Relaxed structures: Fd-3m CoAl2O4(110) on P-43m Cu3VSe4(110)

1 cell of CoAl2O4(110) on 1 of Cu3VSe4(110), with [1-10] along [001]; the film is strained by −2.8% and −2.8% in the plane and +2.1% along its normal. The learned potential PET-MAD placed the film on the substrate, for up to three pairs of terminations. DFT then relaxed up to 6 Å on each side of the interface, with the rest of the substrate held and the rest of the film rigid, and the same atoms of each slab alone.

The interface (28 Al, 14 Co, 18 Cu, 56 O, 24 Se and 6 V atoms), relaxed in r2SCAN+rVV10:
146
Lattice="5.5464 0 0 0 7.8438 0 0 0 60.48" pbc="T T F"
Se 4.11 0.018 7.85
Cu 3.091 2.006 8.312
Se 1.463 5.954 9.708
Cu 5.542 0.001 9.758
Se 1.378 1.976 9.834
V 2.76 7.822 9.786
Cu 2.732 5.874 11.723
Se 4.127 7.818 11.694
Cu 2.793 1.952 11.754
Se 4.128 3.928 11.789
Se 1.415 2.002 13.705
Cu 0 3.922 13.705
V 2.773 3.922 13.705
Se 1.415 5.842 13.705
Se 4.131 3.922 15.625
Se 4.131 0 15.706
Cu 2.773 1.961 15.666
Cu 2.773 5.883 15.666
Cu 0 0 17.627
V 2.773 0 17.627
Se 1.415 1.92 17.627
Se 1.415 5.923 17.627
Se 4.131 0 19.547
Cu 2.773 1.961 19.588
Se 4.131 3.922 19.628
Cu 2.773 5.883 19.588
Se 1.415 2.002 21.549
Cu 0 3.922 21.549
V 2.773 3.922 21.549
Se 1.415 5.842 21.549
Cu 2.773 1.961 23.509
Se 4.131 3.922 23.469
Cu 2.773 5.883 23.509
Se 4.131 0 23.55
Cu 0 0 25.471
V 2.773 0 25.471
Se 1.415 1.92 25.471
Se 1.415 5.923 25.471
Se 4.068 3.863 27.405
Cu 2.795 5.868 27.388
Se 4.142 7.826 27.389
Cu 2.737 1.896 27.484
Cu 0.038 3.859 29.216
Se 1.348 5.857 29.255
V 2.756 3.982 29.381
Se 1.452 1.971 29.505
Cu 2.854 6.191 31.009
Se 4.25 4.272 31.106
O 2.528 0.027 31.977
Al 1.686 1.668 32.117
O 1.508 3.516 32.202
O 0.239 1.609 33.244
Co 4.125 0.54 33.267
Co 1.492 6.737 33.298
Al 0.179 3.784 33.415
O 0.029 5.577 33.502
O 2.797 1.907 33.556
Al 2.758 3.758 33.552
O 2.918 5.516 33.563
O 4.291 3.745 34.553
O 1.391 3.504 34.762
Al 4.267 5.672 34.785
Al 1.457 1.676 34.906
O 4.239 7.52 35.013
O 1.47 7.69 35.04
O 0.215 1.612 36.32
O 2.696 1.623 36.343
Co 4.233 2.773 36.271
Co 1.463 4.628 36.343
O 3.028 5.704 36.319
O 5.454 5.716 36.319
Al 0.073 7.579 36.308
Al 2.854 7.577 36.31
O 4.234 7.495 37.583
O 1.461 7.669 37.582
Al 1.461 1.699 37.771
Al 4.235 5.621 37.77
O 1.46 3.574 37.958
O 4.234 3.746 37.959
Co 4.234 0.66 39.227
O 0.238 1.771 39.227
O 2.685 1.774 39.226
Al 0.074 3.66 39.227
Al 2.847 3.661 39.227
O 3.011 5.548 39.227
O 5.458 5.546 39.227
Co 1.46 6.66 39.226
O 1.461 3.573 40.496
O 4.234 3.747 40.494
Al 1.462 1.699 40.682
Al 4.234 5.621 40.683
O 4.234 7.496 40.87
O 1.461 7.668 40.871
O 0.238 1.626 42.139
O 2.685 1.625 42.139
Co 4.234 2.738 42.138
Co 1.461 4.582 42.139
O 3.012 5.693 42.139
O 5.458 5.696 42.138
Al 0.074 7.583 42.139
Al 2.848 7.582 42.139
O 4.234 7.495 43.408
O 1.461 7.669 43.406
Al 1.461 1.699 43.595
Al 4.235 5.621 43.595
O 1.46 3.574 43.783
O 4.234 3.746 43.783
Co 4.234 0.66 45.051
O 0.238 1.771 45.051
O 2.685 1.774 45.05
Al 0.074 3.66 45.051
Al 2.847 3.661 45.051
O 3.011 5.548 45.052
O 5.458 5.546 45.052
Co 1.46 6.66 45.05
O 1.461 3.573 46.32
O 4.234 3.747 46.319
Al 1.462 1.699 46.507
Al 4.234 5.621 46.508
O 4.234 7.496 46.695
O 1.461 7.668 46.695
O 0.209 1.619 47.934
O 2.712 1.619 47.933
Co 1.461 4.665 47.898
Co 4.234 2.777 47.977
O 3.025 5.703 47.961
O 5.444 5.705 47.96
Al 0.087 7.562 47.97
Al 2.834 7.561 47.971
O 4.234 7.496 49.233
Al 1.46 1.683 49.315
O 1.46 7.702 49.262
O 1.457 3.527 49.461
Al 4.237 5.67 49.53
O 4.236 3.745 49.701
Co 4.23 0.714 50.738
Al 0.195 3.793 50.747
Al 2.727 3.793 50.74
O 0.157 1.865 50.825
O 2.762 1.871 50.81
O 0.001 5.536 50.799
O 2.923 5.534 50.792
Co 1.464 6.683 51.296
Al 1.467 1.715 52.061
O 1.463 3.519 52.1
O 1.49 0.149 52.658

The strained slab of Fd-3m CoAl2O4(110) alone (28 Al, 14 Co and 56 O atoms), relaxed in r2SCAN+rVV10:
98
Lattice="5.5464 0 0 0 7.8438 0 0 0 34.56" pbc="T T F"
O 2.354 0.176 6.899
O 1.537 3.482 7.149
Al 1.604 1.69 7.281
Co 1.514 6.732 8.146
Co 4 0.543 8.211
O 0.087 1.744 8.235
Al 0.175 3.762 8.415
O 0.026 5.542 8.39
O 2.934 5.526 8.496
Al 2.718 3.798 8.578
O 2.75 1.942 8.654
O 4.271 3.774 9.533
Al 4.281 5.694 9.71
O 1.359 3.538 9.773
Al 1.457 1.706 9.973
O 4.229 7.533 9.966
O 1.45 7.714 9.993
Co 4.222 2.794 11.246
O 0.198 1.624 11.319
O 3.028 5.715 11.284
O 5.44 5.729 11.273
Al 0.062 7.585 11.273
Al 2.843 7.574 11.275
O 2.696 1.63 11.354
Co 1.456 4.669 11.353
O 4.225 7.501 12.56
O 1.452 7.676 12.559
Al 1.452 1.706 12.748
Al 4.226 5.627 12.747
O 1.452 3.58 12.935
O 4.226 3.753 12.936
Co 4.225 0.666 14.204
O 0.229 1.778 14.203
O 2.676 1.781 14.203
Al 0.065 3.666 14.204
Al 2.838 3.667 14.203
O 3.002 5.555 14.204
O 5.449 5.553 14.204
Co 1.452 6.667 14.203
O 1.452 3.579 15.472
O 4.225 3.754 15.471
Al 1.453 1.705 15.659
Al 4.225 5.628 15.66
O 4.225 7.502 15.847
O 1.452 7.675 15.848
O 0.229 1.633 17.116
O 2.676 1.631 17.116
Co 4.225 2.745 17.115
Co 1.452 4.588 17.116
O 3.003 5.7 17.115
O 5.449 5.703 17.115
Al 0.065 7.589 17.115
Al 2.839 7.588 17.116
O 4.225 7.501 18.384
O 1.452 7.676 18.383
Al 1.452 1.706 18.572
Al 4.226 5.627 18.572
O 1.452 3.58 18.759
O 4.226 3.753 18.76
Co 4.225 0.666 20.028
O 0.229 1.778 20.027
O 2.676 1.781 20.027
Al 0.065 3.666 20.028
Al 2.838 3.667 20.028
O 3.002 5.555 20.028
O 5.449 5.553 20.028
Co 1.452 6.667 20.027
O 1.452 3.579 21.297
O 4.225 3.754 21.295
Al 1.453 1.705 21.484
Al 4.225 5.628 21.484
O 4.225 7.502 21.672
O 1.452 7.675 21.672
O 0.2 1.626 22.911
O 2.703 1.625 22.909
Co 1.452 4.671 22.875
O 3.016 5.71 22.938
O 5.435 5.712 22.937
Al 0.078 7.569 22.946
Al 2.825 7.567 22.947
Co 4.225 2.784 22.954
O 4.225 7.502 24.21
O 1.451 7.709 24.239
Al 1.451 1.69 24.292
O 1.448 3.533 24.438
Al 4.228 5.677 24.506
O 4.227 3.752 24.678
Co 4.221 0.721 25.715
Al 0.186 3.799 25.724
Al 2.718 3.8 25.716
O 0.148 1.872 25.802
O 2.753 1.877 25.787
O 2.914 5.541 25.769
O 5.538 5.542 25.776
Co 1.455 6.689 26.273
Al 1.458 1.722 27.038
O 1.454 3.526 27.077
O 1.481 0.156 27.635
